Relaxed structures from a DFT study of the reaction N-H* + SiH3(NiPr2) → N-SiH2(NiPr2)* + H2 (first ligand exchange) on β-Si3N4(0001) with 6.0 NH2 and 6.0 NH per nm²

They can include metastable forms, forms that only their symmetry keeps from distorting, and reference structures, such as a clean host or a free molecule. Many lattices were held, and may come from another functional. Learned potentials proposed many of the starting structures, and made any amorphous part.

A slab (6 C, 62 H, 70 N and 46 Si atoms), relaxed in r2SCAN+rVV10 with the first 60 atoms held:
184
Lattice="13.1581 0 0 -6.5791 11.3953 0 0 0 27.5" pbc="T T F"
H 10.907 0.976 6
H 6.859 1.361 6
H 1.971 1.461 6
H 4.328 4.775 6
H 0.28 5.159 6
H 8.55 5.26 6
H -2.251 8.573 6
H 6.859 8.958 6
H 1.971 9.058 6
H 4.546 1.866 6.36
H -0.657 2.727 6.36
H 9.268 3.005 6.359
H -2.033 5.664 6.36
H 5.922 6.525 6.36
H 2.69 6.803 6.359
H 4.546 9.463 6.36
H -0.657 10.323 6.36
H -3.89 10.602 6.359
N 8.772 0 7.197
Si 10.487 0.212 7.197
Si 7.731 1.378 7.197
Si 1.52 2.207 7.197
N -0.203 2.392 7.197
N 4.609 2.426 7.197
N 8.752 2.779 7.197
N 2.193 3.798 7.197
Si 3.908 4.011 7.197
Si 1.152 5.177 7.197
Si 8.099 6.006 7.197
N -1.97 6.225 7.197
N 6.376 6.19 7.197
N 2.173 6.577 7.197
N -4.386 7.597 7.197
Si -2.672 7.809 7.197
Si 7.731 8.975 7.197
Si 1.52 9.804 7.197
N -0.203 9.989 7.197
N 4.609 10.023 7.197
N -4.406 10.375 7.197
N 4.386 0 8.649
N 10.985 1.02 8.649
N 1.97 1.372 8.649
N 6.782 1.406 8.649
Si 5.059 1.591 8.649
Si -1.152 2.42 8.649
Si 9.251 3.586 8.649
N -2.193 3.798 8.649
N 4.406 4.818 8.649
N 0.203 5.205 8.649
N 8.549 5.171 8.649
Si -1.52 5.39 8.649
Si 5.427 6.218 8.649
Si 2.672 7.384 8.649
N 4.386 7.597 8.649
N -2.173 8.617 8.649
N 1.97 8.969 8.649
N 6.782 9.003 8.649
Si 5.059 9.188 8.649
Si -1.152 10.017 8.649
Si -3.908 11.183 8.649
N 8.77 0.001 10.124
Si 10.49 0.205 10.102
Si 7.737 1.394 10.102
Si 1.505 2.207 10.103
N -0.22 2.391 10.095
N 4.617 2.412 10.096
N 8.758 2.795 10.095
N 2.193 3.797 10.13
Si 3.913 3.997 10.101
Si 1.157 5.185 10.101
Si 8.088 6.007 10.102
N -1.962 6.213 10.094
N 6.361 6.19 10.095
N 2.182 6.587 10.09
N -4.384 7.597 10.13
Si -2.664 7.798 10.104
Si 7.74 8.986 10.102
Si 1.506 9.809 10.088
N -0.219 9.986 10.098
N 4.615 10.011 10.1
N -4.398 10.39 10.096
Si 2.674 7.39 11.546
N 1.967 8.971 11.534
N 10.974 1.015 11.551
N 1.954 1.377 11.556
N 6.796 1.418 11.555
Si 5.079 1.588 11.559
Si -1.166 2.41 11.556
Si 9.244 3.602 11.56
N -2.195 3.801 11.649
N 4.409 4.802 11.553
N 0.212 5.219 11.552
N 8.531 5.177 11.556
Si -1.507 5.388 11.557
Si 5.42 6.202 11.556
N -2.169 8.6 11.56
N 6.8 9.007 11.559
Si 5.082 9.184 11.557
Si -1.162 10.002 11.563
Si -3.909 11.201 11.557
N 4.39 7.595 11.654
N -2.188 11.394 11.654
N -0.16 2.413 12.936
N 4.569 2.457 12.938
N 8.743 2.733 12.942
N 6.424 6.213 12.939
N -2.013 6.256 12.939
N 2.177 6.517 12.929
N -0.149 9.995 12.949
N 4.579 10.073 12.926
N -4.407 10.33 12.94
Si 10.484 0.246 13.028
Si 7.714 1.372 13.028
Si 1.536 2.207 13.021
Si 3.895 4.023 13.016
Si 1.138 5.156 13.015
Si 8.121 6.005 13.023
Si -2.678 7.828 13.03
Si 7.734 8.963 13.019
Si 1.542 9.84 12.956
N 8.777 0.006 13.154
N 2.19 3.799 13.173
N 8.771 7.596 13.18
H 4.168 1.825 13.632
H 9.491 2.69 13.636
H -0.504 3.083 13.625
H -2.427 5.621 13.624
H 2.945 6.421 13.598
H 6.054 6.853 13.64
H -3.648 10.281 13.622
H -0.477 10.678 13.637
H 4.688 9.56 13.792
H 2.949 8.562 14.328
N 10.896 1.13 14.441
N 6.725 1.259 14.424
N 2.104 1.389 14.43
N 4.32 4.94 14.42
N 0.141 5.092 14.419
N 8.682 5.181 14.429
N -2.264 8.731 14.437
N 1.997 8.914 14.423
H 1.406 8.079 14.456
N 6.748 8.932 14.451
H 1.813 0.433 14.577
H 11.869 1.349 14.599
H 6.06 1.993 14.619
H 8.373 4.232 14.59
H 5.302 5.114 14.588
H -0.536 5.827 14.568
H -1.304 8.968 14.648
H 6.351 9.809 14.767
H 7.194 8.473 15.235
H 10.445 0.78 15.28
H 7.19 0.922 15.262
H 2.059 1.928 15.285
H 3.854 4.64 15.268
H 0.611 4.838 15.277
H 8.687 5.724 15.282
H -2.765 8.473 15.277
H 3.476 9.994 15.905
H 0.453 9.613 16.097
Si 1.975 9.818 16.204
H 4.704 8.225 16.317
H 1.819 11.33 16.424
H 3.933 6.721 16.839
H 1.391 6.212 16.911
C 4.429 7.63 17.191
H 0.191 8.278 17.546
N 2.195 8.708 17.527
H 5.351 7.34 17.709
H 4.454 10.355 17.839
C 1.219 6.46 17.964
C 1.073 7.977 18.122
C 3.509 8.421 18.126
H 0.315 5.945 18.301
H 2.059 6.067 18.546
C 4.199 9.677 18.657
H 3.323 7.78 18.996
H 5.122 9.416 19.186
H 3.542 10.209 19.349
C 0.814 8.361 19.579
H 0.65 9.438 19.664
H -0.07 7.843 19.965
H 1.656 8.094 20.226

A slab (6 C, 62 H, 70 N and 46 Si atoms), relaxed in r2SCAN+rVV10 with the first 60 atoms held:
184
Lattice="13.1581 0 0 -6.5791 11.3953 0 0 0 27.5" pbc="T T F"
H 10.907 0.976 6
H 6.859 1.361 6
H 1.971 1.461 6
H 4.328 4.775 6
H 0.28 5.159 6
H 8.55 5.26 6
H -2.251 8.573 6
H 6.859 8.958 6
H 1.971 9.058 6
H 4.546 1.866 6.36
H -0.657 2.727 6.36
H 9.268 3.005 6.359
H -2.033 5.664 6.36
H 5.922 6.525 6.36
H 2.69 6.803 6.359
H 4.546 9.463 6.36
H -0.657 10.323 6.36
H -3.89 10.602 6.359
N 8.772 0 7.197
Si 10.487 0.212 7.197
Si 7.731 1.378 7.197
Si 1.52 2.207 7.197
N -0.203 2.392 7.197
N 4.609 2.426 7.197
N 8.752 2.779 7.197
N 2.193 3.798 7.197
Si 3.908 4.011 7.197
Si 1.152 5.177 7.197
Si 8.099 6.006 7.197
N -1.97 6.225 7.197
N 6.376 6.19 7.197
N 2.173 6.577 7.197
N -4.386 7.597 7.197
Si -2.672 7.809 7.197
Si 7.731 8.975 7.197
Si 1.52 9.804 7.197
N -0.203 9.989 7.197
N 4.609 10.023 7.197
N -4.406 10.375 7.197
N 4.386 0 8.649
N 10.985 1.02 8.649
N 1.97 1.372 8.649
N 6.782 1.406 8.649
Si 5.059 1.591 8.649
Si -1.152 2.42 8.649
Si 9.251 3.586 8.649
N -2.193 3.798 8.649
N 4.406 4.818 8.649
N 0.203 5.205 8.649
N 8.549 5.171 8.649
Si -1.52 5.39 8.649
Si 5.427 6.218 8.649
Si 2.672 7.384 8.649
N 4.386 7.597 8.649
N -2.173 8.617 8.649
N 1.97 8.969 8.649
N 6.782 9.003 8.649
Si 5.059 9.188 8.649
Si -1.152 10.017 8.649
Si -3.908 11.183 8.649
Si 10.491 0.201 10.101
Si 7.738 1.389 10.102
Si 1.505 2.208 10.102
N -0.219 2.392 10.094
N 4.618 2.414 10.095
N 8.759 2.792 10.094
N 2.193 3.799 10.132
Si 3.914 3.998 10.102
Si 1.159 5.19 10.101
Si 8.085 6.006 10.102
N -1.963 6.211 10.094
N 6.36 6.191 10.095
N 2.183 6.59 10.095
N -4.386 7.597 10.131
Si -2.665 7.797 10.102
Si 7.739 8.987 10.101
Si 1.504 9.802 10.104
N -0.22 9.988 10.094
N 4.617 10.01 10.094
N -4.4 10.389 10.094
N 2.192 11.393 10.133
N 4.384 0.002 11.644
N 10.988 1.004 11.552
N 1.952 1.376 11.554
N 6.796 1.419 11.555
Si 5.078 1.587 11.556
Si -1.163 2.408 11.555
Si 9.244 3.6 11.557
N 10.964 3.798 11.647
N 4.411 4.802 11.556
N 0.215 5.222 11.553
N 8.53 5.175 11.557
Si -1.507 5.385 11.555
Si 5.417 6.207 11.556
Si 2.668 7.399 11.557
N -2.17 8.6 11.556
N 1.946 8.968 11.562
N 6.796 9.015 11.555
Si 5.077 9.186 11.552
Si -1.166 10.007 11.553
Si -3.913 11.199 11.555
N 4.387 7.599 11.651
N -0.155 2.419 12.935
N 4.567 2.452 12.938
N 8.749 2.726 12.938
N 6.421 6.221 12.939
N -2.023 6.25 12.935
N 2.189 6.512 12.944
N -0.163 10.025 12.933
N 4.571 10.061 12.931
N -4.405 10.323 12.937
Si 10.475 0.237 13.018
Si 7.719 1.364 13.024
Si 1.538 2.206 13.018
Si 3.9 4.02 13.016
Si 1.142 5.154 13.014
Si 8.116 6.008 13.021
Si -2.683 7.825 13.019
Si 7.723 8.962 13.019
Si 1.527 9.81 13.023
N 2.195 3.796 13.18
N -4.388 7.599 13.184
N 2.193 11.394 13.184
H 4.155 1.818 13.624
H 9.508 2.676 13.62
H -0.494 3.101 13.616
H -2.445 5.617 13.616
H 2.98 6.398 13.585
H 6.082 6.902 13.62
H 4.228 9.423 13.643
H -3.646 10.276 13.618
H -0.503 10.705 13.615
H 1.913 7.94 14.336
N 10.908 1.155 14.414
N 6.722 1.28 14.425
N 2.106 1.375 14.423
N 4.333 4.933 14.422
N 0.126 5.081 14.406
N 8.674 5.176 14.428
N -2.231 8.725 14.424
N 6.721 8.896 14.429
N 1.988 8.952 14.445
H -0.544 5.828 14.531
H -1.248 8.932 14.547
H 1.795 0.423 14.561
H 11.888 1.359 14.552
H 6.063 2.024 14.604
H 8.37 4.22 14.557
H 5.313 5.144 14.554
H 6.087 9.668 14.591
H 10.466 0.848 15.271
H 7.181 0.955 15.266
H 2.057 1.911 15.279
H 3.908 4.601 15.279
H 0.61 4.87 15.268
H 8.608 5.707 15.287
H -2.656 8.412 15.287
H 7.222 8.655 15.275
Si 2.528 9.553 15.947
H 3.961 9.962 15.945
H -1.881 11.115 16.169
H 1.766 10.803 16.268
H 0.584 7.746 16.372
H 1.983 5.727 16.718
H -1.807 11.212 16.905
H 5.139 8.186 16.996
N 2.396 8.339 17.155
H 4.461 6.593 17.333
C 1.127 7.62 17.32
H 0.386 5.591 17.498
C 1.344 6.12 17.514
C 4.666 7.574 17.77
C 3.371 8.227 18.252
H 0.062 9.264 18.253
H 4.14 10.263 18.267
C 0.254 8.203 18.433
H 1.82 5.898 18.474
H -0.708 7.683 18.487
H 5.377 7.45 18.593
C 3.644 9.563 18.945
H 2.926 7.566 19.005
H 2.712 10.02 19.287
H 0.74 8.104 19.408
H 4.299 9.423 19.811

A slab (6 C, 62 H, 70 N and 46 Si atoms), relaxed in r2SCAN+rVV10 with the first 60 atoms held:
184
Lattice="13.1581 0 0 -6.5791 11.3953 0 0 0 27.5" pbc="T T F"
H 10.907 0.976 6
H 6.859 1.361 6
H 1.971 1.461 6
H 4.328 4.775 6
H 0.28 5.159 6
H 8.55 5.26 6
H -2.251 8.573 6
H 6.859 8.958 6
H 1.971 9.058 6
H 4.546 1.866 6.36
H -0.657 2.727 6.36
H 9.269 3.005 6.359
H -2.033 5.664 6.36
H 5.922 6.525 6.36
H 2.689 6.803 6.359
H 4.546 9.463 6.36
H -0.657 10.323 6.36
H -3.89 10.602 6.359
N 8.772 0 7.197
Si 10.487 0.212 7.197
Si 7.731 1.379 7.197
Si 1.52 2.207 7.197
N -0.203 2.392 7.197
N 4.609 2.426 7.197
N 8.752 2.779 7.197
N 2.193 3.798 7.197
Si 3.908 4.011 7.197
Si 1.152 5.177 7.197
Si 8.099 6.006 7.197
N -1.97 6.225 7.197
N 6.376 6.191 7.197
N 2.173 6.577 7.197
N -4.386 7.597 7.197
Si -2.672 7.809 7.197
Si 7.731 8.975 7.197
Si 1.52 9.804 7.197
N -0.203 9.989 7.197
N 4.609 10.023 7.197
N -4.406 10.375 7.197
N 4.386 0 8.649
N 10.985 1.02 8.649
N 1.97 1.372 8.649
N 6.783 1.406 8.649
Si 5.059 1.591 8.649
Si -1.152 2.42 8.649
Si 9.251 3.586 8.649
N -2.193 3.799 8.649
N 4.406 4.818 8.649
N 0.203 5.205 8.649
N 8.549 5.171 8.649
Si -1.52 5.389 8.649
Si 5.427 6.218 8.649
Si 2.672 7.384 8.649
N 4.386 7.597 8.649
N -2.173 8.617 8.649
N 1.97 8.969 8.649
N 6.782 9.003 8.649
Si 5.059 9.188 8.649
Si -1.152 10.017 8.649
Si -3.908 11.183 8.649
N 8.772 -0.001 10.134
Si 10.493 0.2 10.102
Si 7.738 1.39 10.102
Si 1.506 2.207 10.102
N -0.219 2.391 10.094
N 4.618 2.413 10.094
N 8.76 2.792 10.094
N 2.193 3.798 10.132
Si 3.914 3.998 10.102
Si 1.159 5.189 10.102
Si 8.085 6.006 10.102
N -1.962 6.211 10.094
N 6.36 6.189 10.094
N 2.181 6.59 10.094
N -4.386 7.597 10.134
Si -2.665 7.797 10.102
Si 7.739 8.988 10.099
Si 1.506 9.804 10.102
N -0.219 9.988 10.094
N 4.617 10.01 10.093
N -4.397 10.389 10.093
N 6.795 9.019 11.55
N 4.387 0.001 11.644
N 10.991 1.002 11.556
N 1.951 1.375 11.556
N 6.795 1.421 11.556
Si 5.075 1.587 11.555
Si -1.163 2.408 11.556
Si 9.247 3.601 11.555
N -2.193 3.798 11.646
N 4.413 4.799 11.557
N 0.216 5.218 11.556
N 8.53 5.173 11.556
Si -1.504 5.385 11.555
Si 5.416 6.206 11.556
Si 2.667 7.399 11.556
N 4.386 7.596 11.645
N -2.166 8.598 11.557
N 1.949 8.971 11.556
Si 5.074 9.182 11.552
Si -1.164 10.005 11.554
Si -3.91 11.198 11.554
N -0.158 2.424 12.938
N 4.559 2.449 12.937
N 8.758 2.72 12.936
N -2.018 6.247 12.938
N 6.422 6.224 12.938
N 2.176 6.522 12.938
N -0.16 10.021 12.937
N 4.544 10.044 12.928
N -4.395 10.316 12.934
Si 10.472 0.226 13.017
Si 7.723 1.362 13.019
Si 1.536 2.209 13.018
Si 3.897 4.023 13.018
Si 1.146 5.161 13.018
Si 8.115 6.006 13.019
Si -2.679 7.822 13.02
Si 7.728 8.958 13.01
Si 1.533 9.805 13.018
N 2.193 3.798 13.183
N -4.384 7.594 13.188
N 2.189 11.394 13.186
H 4.136 1.815 13.617
H 9.518 2.669 13.616
H -0.492 3.111 13.615
H -2.445 5.613 13.616
H 2.935 6.475 13.619
H 6.092 6.921 13.61
H 4.122 9.41 13.609
H -3.636 10.266 13.615
H -0.495 10.708 13.614
N 10.923 1.125 14.424
N 6.718 1.296 14.424
N 2.096 1.369 14.422
N 4.341 4.927 14.421
N 0.142 5.092 14.424
N 8.675 5.161 14.418
N -2.232 8.723 14.427
N 6.692 8.911 14.38
N 2.084 8.967 14.428
H 6.009 9.658 14.428
H 1.786 0.413 14.538
H 11.905 1.345 14.53
H 6.045 2.04 14.55
H 8.371 4.203 14.53
H 5.319 5.155 14.541
H -0.533 5.834 14.548
H -1.25 8.943 14.535
H 1.762 8.016 14.552
H 10.527 0.769 15.285
H 7.211 1.088 15.282
H 2.008 1.892 15.284
H 3.915 4.621 15.285
H 0.639 4.892 15.282
H 8.602 5.682 15.282
H -2.63 8.374 15.289
H 7.121 8.765 15.285
H 2 9.503 15.283
H 4.656 7.368 16.065
H 8.645 7.673 16.27
H 4.489 9.809 16.267
H -6.406 11.103 16.547
H -4.837 10.297 16.644
Si 4.778 8.532 16.968
H 6.62 6.571 17.122
C -5.632 10.755 17.239
C 8.576 7.388 17.325
H 9.068 6.419 17.453
N 6.396 8.57 17.569
H 1.364 0.234 17.75
C 7.116 7.304 17.773
H -4.019 8.118 17.914
H 3.723 8.399 18.022
C 6.942 9.762 18.243
H 5.08 10.842 18.552
H -5.401 9.422 18.893
C 5.912 10.443 19.142
C 7.01 6.793 19.212
H 7.494 5.818 19.319
H 5.963 6.693 19.509
H 6.365 11.284 19.674
H 7.496 7.482 19.911
H 5.504 9.743 19.876

A slab (6 C, 62 H, 70 N and 46 Si atoms), relaxed in r2SCAN+rVV10 with the first 60 atoms held:
184
Lattice="13.1581 0 0 -6.5791 11.3953 0 0 0 27.5" pbc="T T F"
H 10.907 0.976 6
H 6.859 1.361 6
H 1.971 1.461 6
H 4.328 4.775 6
H 0.28 5.159 6
H 8.55 5.26 6
H -2.251 8.573 6
H 6.859 8.958 6
H 1.971 9.058 6
H 4.546 1.866 6.36
H -0.657 2.727 6.36
H 9.269 3.005 6.359
H -2.033 5.664 6.36
H 5.922 6.525 6.36
H 2.689 6.803 6.359
H 4.546 9.463 6.36
H -0.657 10.323 6.36
H -3.89 10.602 6.359
N 8.772 0 7.197
Si 10.487 0.212 7.197
Si 7.731 1.379 7.197
Si 1.52 2.207 7.197
N -0.203 2.392 7.197
N 4.609 2.426 7.197
N 8.752 2.779 7.197
N 2.193 3.798 7.197
Si 3.908 4.011 7.197
Si 1.152 5.177 7.197
Si 8.099 6.006 7.197
N -1.97 6.225 7.197
N 6.376 6.191 7.197
N 2.173 6.577 7.197
N -4.386 7.597 7.197
Si -2.672 7.809 7.197
Si 7.731 8.975 7.197
Si 1.52 9.804 7.197
N -0.203 9.989 7.197
N 4.609 10.023 7.197
N -4.406 10.375 7.197
N 4.386 0 8.649
N 10.985 1.02 8.649
N 1.97 1.372 8.649
N 6.783 1.406 8.649
Si 5.059 1.591 8.649
Si -1.152 2.42 8.649
Si 9.251 3.586 8.649
N -2.193 3.799 8.649
N 4.406 4.818 8.649
N 0.203 5.205 8.649
N 8.549 5.171 8.649
Si -1.52 5.389 8.649
Si 5.427 6.218 8.649
Si 2.672 7.384 8.649
N 4.386 7.597 8.649
N -2.173 8.617 8.649
N 1.97 8.969 8.649
N 6.782 9.003 8.649
Si 5.059 9.188 8.649
Si -1.152 10.017 8.649
Si -3.908 11.183 8.649
N 8.773 0 10.131
Si 10.494 0.199 10.101
Si 7.739 1.39 10.101
Si 1.506 2.208 10.101
N -0.219 2.391 10.094
N 4.618 2.413 10.095
N 8.759 2.793 10.095
N 2.193 3.799 10.133
Si 3.914 3.998 10.101
Si 1.159 5.189 10.101
Si 8.085 6.007 10.1
N -1.962 6.211 10.094
N 6.36 6.191 10.094
N 2.18 6.591 10.094
N -4.386 7.597 10.132
Si -2.665 7.797 10.101
Si 7.738 8.988 10.102
Si 1.506 9.805 10.101
N -0.218 9.989 10.093
N 4.618 10.009 10.094
N -4.398 10.389 10.095
N 4.388 0.001 11.647
N 10.992 1 11.554
N 1.955 1.377 11.555
N 6.797 1.42 11.556
Si 5.077 1.588 11.557
Si -1.164 2.407 11.555
Si 9.244 3.602 11.557
N 10.963 3.797 11.649
N 4.413 4.801 11.555
N 0.214 5.218 11.556
N 8.531 5.176 11.555
Si -1.506 5.385 11.555
Si 5.416 6.208 11.555
Si 2.666 7.4 11.555
N 4.385 7.597 11.647
N -2.167 8.6 11.555
N 1.952 8.973 11.554
N 6.794 9.019 11.557
Si 5.074 9.184 11.556
Si -1.161 10.006 11.554
Si -3.91 11.199 11.555
N -0.15 2.429 12.93
N 4.566 2.454 12.939
N 8.75 2.726 12.941
N 6.422 6.222 12.936
N -2.019 6.25 12.937
N 2.174 6.522 12.936
N -0.157 10.017 12.936
N 4.559 10.048 12.938
N -4.403 10.325 12.939
Si 10.476 0.226 13.018
Si 7.723 1.362 13.02
Si 1.542 2.211 13.015
Si 3.901 4.026 13.018
Si 1.145 5.16 13.016
Si 8.116 6.013 13.014
Si -2.682 7.825 13.016
Si 7.723 8.965 13.019
Si 1.538 9.805 13.017
N 8.772 0 13.185
N 2.197 3.8 13.183
N -4.386 7.601 13.181
H 4.149 1.82 13.623
H 9.519 2.67 13.613
H -0.488 3.111 13.61
H -2.449 5.617 13.614
H 2.934 6.476 13.617
H 6.084 6.905 13.616
H 4.137 9.415 13.62
H -3.642 10.274 13.618
H -0.495 10.701 13.614
N 10.943 1.149 14.394
N 6.722 1.28 14.426
N 2.095 1.378 14.427
N 4.341 4.931 14.424
N 0.14 5.088 14.424
N 8.682 5.179 14.418
N -2.238 8.726 14.423
N 6.722 8.895 14.427
N 2.098 8.969 14.419
H 11.931 1.341 14.49
H 8.379 4.222 14.544
H -0.534 5.835 14.541
H -1.256 8.937 14.548
H 1.784 0.424 14.552
H 6.062 2.027 14.593
H 5.322 5.14 14.553
H 1.784 8.017 14.551
H 6.045 9.635 14.559
H 10.516 0.935 15.285
H 7.195 0.989 15.271
H 2.011 1.913 15.282
H 3.913 4.604 15.28
H 0.643 4.905 15.283
H 8.613 5.707 15.277
H -2.659 8.394 15.281
H 7.217 8.684 15.284
H 2.043 9.508 15.274
H -0.674 2.411 16.316
H 10.194 3.387 16.326
H 8.66 2.517 16.391
H 2.021 11.199 16.77
H 4.204 10.146 16.885
C 9.36 3.122 16.979
H 8.841 4.041 17.272
C -0.444 2.376 17.383
H 0.641 2.303 17.504
H 12.443 0.276 17.593
Si 3.245 11.02 17.601
N 10.588 1.145 17.834
H -0.756 3.326 17.828
C 12.043 1.184 18.064
C 9.828 2.353 18.211
H 7.907 1.417 18.631
H 10.514 2.998 18.773
H 2.804 10.301 18.833
C 8.658 2.035 19.138
H 8.158 2.956 19.45
C 12.391 1.132 19.553
H 0.317 1.111 19.7
H 11.963 0.24 20.02
H 8.994 1.501 20.031
H -1.156 2.01 20.079

A slab (6 C, 62 H, 70 N and 46 Si atoms), relaxed in r2SCAN+rVV10 with the first 60 atoms held:
184
Lattice="13.1581 0 0 -6.5791 11.3953 0 0 0 27.5" pbc="T T F"
H 10.907 0.976 6
H 6.859 1.361 6
H 1.971 1.461 6
H 4.328 4.775 6
H 0.28 5.159 6
H 8.55 5.26 6
H -2.251 8.573 6
H 6.859 8.958 6
H 1.971 9.058 6
H 4.546 1.866 6.36
H -0.657 2.727 6.36
H 9.269 3.005 6.359
H -2.033 5.664 6.36
H 5.922 6.525 6.36
H 2.689 6.803 6.359
H 4.546 9.463 6.36
H -0.657 10.323 6.36
H -3.89 10.602 6.359
N 8.772 0 7.197
Si 10.487 0.212 7.197
Si 7.731 1.379 7.197
Si 1.52 2.207 7.197
N -0.203 2.392 7.197
N 4.609 2.426 7.197
N 8.752 2.779 7.197
N 2.193 3.798 7.197
Si 3.908 4.011 7.197
Si 1.152 5.177 7.197
Si 8.099 6.006 7.197
N -1.97 6.225 7.197
N 6.376 6.191 7.197
N 2.173 6.577 7.197
N -4.386 7.597 7.197
Si -2.672 7.809 7.197
Si 7.731 8.975 7.197
Si 1.52 9.804 7.197
N -0.203 9.989 7.197
N 4.609 10.023 7.197
N -4.406 10.375 7.197
N 4.386 0 8.649
N 10.985 1.02 8.649
N 1.97 1.372 8.649
N 6.783 1.406 8.649
Si 5.059 1.591 8.649
Si -1.152 2.42 8.649
Si 9.251 3.586 8.649
N -2.193 3.799 8.649
N 4.406 4.818 8.649
N 0.203 5.205 8.649
N 8.549 5.171 8.649
Si -1.52 5.389 8.649
Si 5.427 6.218 8.649
Si 2.672 7.384 8.649
N 4.386 7.597 8.649
N -2.173 8.617 8.649
N 1.97 8.969 8.649
N 6.782 9.003 8.649
Si 5.059 9.188 8.649
Si -1.152 10.017 8.649
Si -3.908 11.183 8.649
N 8.772 -0.001 10.132
Si 10.494 0.2 10.102
Si 7.739 1.39 10.101
Si 1.505 2.208 10.101
N -0.22 2.391 10.094
N 4.617 2.414 10.092
N 8.76 2.792 10.094
N 2.193 3.799 10.132
Si 3.914 3.999 10.101
Si 1.159 5.189 10.102
Si 8.085 6.006 10.101
N -1.961 6.211 10.094
N 6.36 6.19 10.095
N 2.182 6.591 10.095
N -4.386 7.597 10.131
Si -2.665 7.797 10.101
Si 7.738 8.987 10.102
Si 1.506 9.804 10.101
N -0.218 9.988 10.093
N 4.618 10.009 10.096
N -4.4 10.39 10.093
N 4.384 0.001 11.639
N 10.99 1.001 11.557
N 1.949 1.376 11.555
N 6.794 1.422 11.554
Si 5.074 1.586 11.552
Si -1.164 2.408 11.556
Si 9.247 3.601 11.555
N -2.193 3.799 11.646
N 4.413 4.799 11.557
N 0.217 5.22 11.556
N 8.53 5.174 11.554
Si -1.503 5.386 11.556
Si 5.418 6.205 11.559
Si 2.669 7.399 11.557
N -2.168 8.599 11.554
N 1.952 8.971 11.557
N 6.796 9.018 11.557
Si 5.076 9.183 11.558
Si -1.167 10.007 11.551
Si -3.913 11.2 11.553
N 4.388 7.596 11.65
N -0.159 2.422 12.938
N 4.557 2.444 12.933
N 8.756 2.723 12.936
N 6.423 6.218 12.943
N -2.015 6.252 12.937
N 2.179 6.523 12.941
N -0.164 10.027 12.931
N 4.556 10.047 12.938
N -4.399 10.323 12.935
Si 10.473 0.227 13.02
Si 7.722 1.364 13.016
Si 1.535 2.208 13.018
Si 3.896 4.018 13.015
Si 1.146 5.161 13.019
Si 8.12 6.007 13.017
Si -2.68 7.824 13.016
Si 7.73 8.962 13.018
Si 1.528 9.81 13.012
N 8.768 0 13.179
N 2.192 3.797 13.18
N -4.385 7.596 13.177
H 4.132 1.811 13.612
H 9.516 2.67 13.616
H -0.495 3.107 13.617
H -2.442 5.619 13.616
H 2.933 6.481 13.629
H 6.086 6.906 13.618
H 4.16 9.416 13.634
H -3.639 10.275 13.616
H -0.501 10.711 13.61
N 10.912 1.134 14.424
N 6.719 1.295 14.423
N 2.097 1.374 14.423
N 4.349 4.905 14.427
N 0.143 5.091 14.424
N 8.696 5.172 14.415
N -2.243 8.728 14.423
N 6.731 8.907 14.423
N 2.039 8.974 14.442
H 1.789 0.418 14.547
H 11.896 1.343 14.54
H 6.043 2.038 14.546
H 8.389 4.217 14.543
H 5.335 5.101 14.541
H 1.709 8.019 14.524
H -0.532 5.832 14.553
H -1.263 8.94 14.553
H 6.074 9.664 14.558
H 10.513 0.772 15.281
H 7.219 1.1 15.281
H 2.019 1.903 15.282
H 3.942 4.55 15.283
H 0.636 4.881 15.282
H 8.623 5.701 15.273
H -2.671 8.4 15.279
H 7.194 8.661 15.288
H 1.813 9.494 15.282
H 4.28 7.476 15.641
H 6.426 6.34 16.195
H 4.39 9.888 16.162
Si 4.179 8.514 16.684
C 6.871 6.365 17.194
H 7.746 7.023 17.158
H 2.793 8.482 17.252
H 7.208 5.354 17.445
H 4.159 5.786 17.427
N 5.407 8.24 17.864
H -5.48 9.731 17.946
C 5.86 6.886 18.212
C 4.695 5.909 18.375
H 5.314 10.23 18.377
H 5.052 4.922 18.683
C 5.735 9.312 18.81
C 7.243 9.525 18.928
H 3.984 6.272 19.122
H 6.366 6.951 19.183
H 7.739 8.642 19.343
H -5.693 10.366 19.59
H 4.002 9.003 20.081
C 5.085 9.117 20.181
H 5.475 8.228 20.685
H 5.282 9.975 20.831
